Relaxed structures: Pm-3m BaNbO3(100) on Pm-3m ScF3(100)

2 cells of BaNbO3(100) on 2 of ScF3(100), with [01-1] along [011]; the film is strained by −1.4% and −1.4% in the plane and +1.0% along its normal. The learned potential PET-MAD placed the film on the substrate, for up to three pairs of terminations. DFT then relaxed up to 6 Å on each side of the interface, with the rest of the substrate held and the rest of the film rigid, and the same atoms of each slab alone.

The interface (6 Ba, 30 F, 6 Nb, 18 O and 10 Sc atoms), relaxed in r2SCAN+rVV10:
70
Lattice="4.0316 4.0316 0 -4.0316 4.0316 0 0 0 46.08" pbc="T T F"
F 0.011 0.033 6.769
Sc 4.031 4.031 8.599
F 0.006 2.064 8.701
F -1.969 4.018 8.701
F 1.966 4.043 8.681
F -0.019 5.997 8.675
Sc -0.001 4.03 8.899
F 0.004 4.041 10.822
F 4.026 4.034 10.793
Sc 0 0 12.815
F 0 2.016 12.815
F -2.016 4.032 12.815
Sc 0 4.032 12.815
F 2.016 4.032 12.815
F 0 6.047 12.815
F 0 0 14.83
F 0 4.032 14.83
Sc 0 0 16.846
F 0 2.016 16.846
F -2.016 4.032 16.846
Sc 0 4.032 16.846
F 2.016 4.032 16.846
F 0 6.047 16.846
F 0 0 18.862
F 0 4.032 18.862
Sc 0 0 20.878
F 0 2.016 20.878
F -2.016 4.032 20.878
Sc 0 4.032 20.878
F 2.016 4.032 20.878
F 0 6.047 20.878
F 0 4.029 22.904
F 0 8.059 22.873
Sc 0.002 0.016 24.907
F -2.018 4.045 24.915
Sc 0.002 4.046 24.933
F 2.022 4.05 24.912
F 0.003 2.022 25.092
F 0.001 6.067 25.063
F 0.002 4.054 26.907
Ba 0.001 2.059 28.708
Ba 0.001 6.044 28.711
O -2.094 4.048 28.974
O 2.096 4.049 28.974
O -2.015 2.033 30.933
O 2.016 2.033 30.933
Nb -2.024 4.049 30.892
O 0.001 4.048 30.902
Nb 2.026 4.049 30.892
O 0.001 0.017 31
Ba 0.001 2.034 32.989
O -2 4.048 32.992
O 2.001 4.048 32.992
Ba 0.001 6.062 32.989
O 0.001 0.017 35.061
O -2.014 2.032 35.061
O 2.017 2.032 35.061
Nb -2.015 4.048 35.054
O 0 4.049 35.061
Nb 2.016 4.048 35.054
O -2.015 4.047 37.135
O 2.016 4.047 37.135
Ba -0.003 2.031 37.16
Ba -0.003 6.063 37.16
Nb -2.019 4.051 39.088
Nb 2.013 4.051 39.088
O -0.002 0.016 39.162
O -2.016 2.032 39.163
O 2.016 2.032 39.163
O -0.002 4.048 39.162

The strained slab of Pm-3m BaNbO3(100) alone (6 Ba, 6 Nb and 18 O atoms), relaxed in r2SCAN+rVV10:
30
Lattice="4.0316 4.0316 0 -4.0316 4.0316 0 0 0 24" pbc="T T F"
Ba 0.004 2.027 6.846
Ba 0.004 6.059 6.846
O -2.014 4.042 6.885
O 2.018 4.042 6.885
O 0.002 0.011 8.889
O -2.013 2.026 8.889
O 2.018 2.026 8.889
Nb -2.013 4.042 8.878
O 0.002 4.042 8.889
Nb 2.018 4.042 8.878
Ba 0.002 2.026 10.985
O -2.013 4.042 10.964
O 2.018 4.042 10.964
Ba 0.002 6.058 10.985
O 0.002 0.011 13.035
O -2.013 2.026 13.036
O 2.019 2.026 13.036
Nb -2.014 4.042 13.028
O 0.002 4.043 13.035
Nb 2.018 4.042 13.028
Ba -0.001 2.026 15.134
O -2.014 4.041 15.109
O 2.018 4.041 15.109
Ba -0.001 6.057 15.134
O -0.001 0.01 17.136
O -2.014 2.027 17.138
O 2.017 2.027 17.138
Nb -2.017 4.045 17.062
O -0.001 4.042 17.136
Nb 2.015 4.045 17.062

The interface (6 Ba, 30 F, 6 Nb, 18 O and 10 Sc atoms), relaxed in r2SCAN+rVV10:
70
Lattice="4.0316 4.0316 0 -4.0316 4.0316 0 0 0 46.08" pbc="T T F"
F 0.011 0.033 6.738
Sc 4.031 4.031 8.567
F -0.019 5.997 8.644
F 0.006 2.064 8.669
F -1.969 4.018 8.67
F 1.966 4.043 8.65
Sc -0.001 4.03 8.868
F 0.004 4.041 10.791
F 4.026 4.034 10.762
Sc 0 0 12.784
F 0 2.016 12.784
F -2.016 4.032 12.784
Sc 0 4.032 12.784
F 2.016 4.032 12.784
F 0 6.047 12.784
F 0 0 14.799
F 0 4.032 14.799
Sc 0 0 16.815
F 0 2.016 16.815
F -2.016 4.032 16.815
Sc 0 4.032 16.815
F 2.016 4.032 16.815
F 0 6.047 16.815
F 0 0 18.831
F 0 4.032 18.831
Sc 0 0 20.847
F 0 2.016 20.847
F -2.016 4.032 20.847
Sc 0 4.032 20.847
F 2.016 4.032 20.847
F 0 6.047 20.847
F -0.043 0.068 22.857
F 0.019 3.999 22.857
F -2.034 4.011 24.842
F -0.002 6.064 24.8
Sc -0.004 4.034 24.871
Sc -0.001 8.061 24.869
F 0.009 2.007 24.991
F 2.023 4.029 24.962
F -0.132 4.232 26.812
Nb -0.201 0.302 28.896
O -0.186 2.27 28.89
O -2.19 4.316 28.871
Nb -0.2 4.332 28.876
O 1.851 4.314 28.885
O -0.189 6.305 28.868
Ba -2.199 2.29 30.799
Ba 1.837 2.287 30.802
O -0.142 0.213 30.874
O -0.176 4.297 30.876
Nb -0.168 0.254 32.949
O -0.17 2.271 32.942
Nb -0.17 4.289 32.937
O 1.848 4.288 32.944
O -2.186 4.289 32.954
O -0.17 6.303 32.956
O -0.169 0.258 35.01
Ba -2.186 2.271 34.983
Ba 1.845 2.271 34.983
O -0.169 4.289 35.01
Nb -0.168 0.256 37.077
O -0.167 2.272 37.082
O -2.183 4.288 37.082
Nb -0.168 4.288 37.077
O 1.849 4.288 37.082
O -0.167 6.303 37.082
O -0.17 0.254 39.115
Ba -2.179 2.273 39.059
Ba 1.853 2.273 39.059
O -0.17 4.286 39.115

The strained slab of Pm-3m BaNbO3(100) alone (6 Ba, 6 Nb and 18 O atoms), relaxed in r2SCAN+rVV10:
30
Lattice="4.0316 4.0316 0 -4.0316 4.0316 0 0 0 24" pbc="T T F"
Nb -0.235 0.352 6.938
O -0.235 2.368 6.866
O -2.251 4.384 6.865
Nb -0.235 4.383 6.938
O 1.781 4.383 6.865
O -0.235 6.4 6.866
Ba -2.251 2.368 8.831
Ba 1.78 2.368 8.831
O -0.235 0.352 8.894
O -0.235 4.383 8.894
Nb -0.235 0.352 10.97
O -0.235 2.368 10.967
O -2.251 4.383 10.966
Nb -0.235 4.383 10.97
O 1.78 4.383 10.966
O -0.235 6.399 10.967
O -0.234 0.353 13.035
Ba -2.252 2.366 13.008
Ba 1.78 2.366 13.008
O -0.234 4.385 13.035
Nb -0.234 0.352 15.102
O -0.233 2.367 15.107
O -2.249 4.383 15.107
Nb -0.233 4.383 15.102
O 1.783 4.383 15.107
O -0.233 6.399 15.107
O -0.236 0.35 17.14
Ba -2.244 2.368 17.084
Ba 1.787 2.368 17.084
O -0.236 4.381 17.14
